Relaxed surfaces of Ba2TlO3Br (P4/nmm)

Miller indices refer to the conventional cell with roughly a = 4.4 Å, c = 15.5 Å. A slab's termination, or an adsorbate's site, needn't be the most stable one. Unless it was free, the lattice is the bulk crystal's, which may come from another functional.

A (001) slab (4 Ba, 2 Br, 6 O and 2 Tl atoms), relaxed in r2SCAN:
14
Lattice="4.3751 0 0 0 4.3751 0 0 0 28.9388" pbc="T T F"
Br 3.281 3.281 7.866
Ba 1.094 1.094 9.196
O 3.281 1.094 10.875
O 1.094 3.281 10.875
Tl 3.281 3.281 11.252
Ba 1.094 1.094 13.026
O 3.281 3.281 13.432
O 1.094 1.094 15.507
Ba 3.281 3.281 15.913
Tl 1.094 1.094 17.687
O 3.281 1.094 18.063
O 1.094 3.281 18.063
Ba 3.281 3.281 19.743
Br 1.094 1.094 21.073

A (001) slab (8 Ba, 4 Br, 12 O and 4 Tl atoms), relaxed in r2SCAN with the first 14 atoms held:
28
Lattice="4.3751 0 0 0 4.3751 0 0 0 44.4177" pbc="T T F"
O 1.094 1.094 15.503
Ba 3.281 3.281 15.916
Tl 1.094 1.094 17.68
O 3.281 1.094 18.066
O 1.094 3.281 18.066
Ba 3.281 3.281 19.755
Br 1.094 1.094 21.039
Br 3.281 3.281 23.379
Ba 1.094 1.094 24.662
O 3.281 1.094 26.352
O 1.094 3.281 26.352
Tl 3.281 3.281 26.738
Ba 1.094 1.094 28.501
O 3.281 3.281 28.915
Br 3.281 3.281 7.867
Ba 1.094 1.094 9.196
O 3.281 1.094 10.875
O 1.094 3.281 10.875
Tl 3.281 3.281 11.254
Ba 1.094 1.094 13.024
O 3.281 3.281 13.434
O 1.094 1.094 30.984
Ba 3.281 3.281 31.393
Tl 1.094 1.094 33.164
O 3.281 1.094 33.543
O 1.094 3.281 33.543
Ba 3.281 3.281 35.222
Br 1.094 1.094 36.551
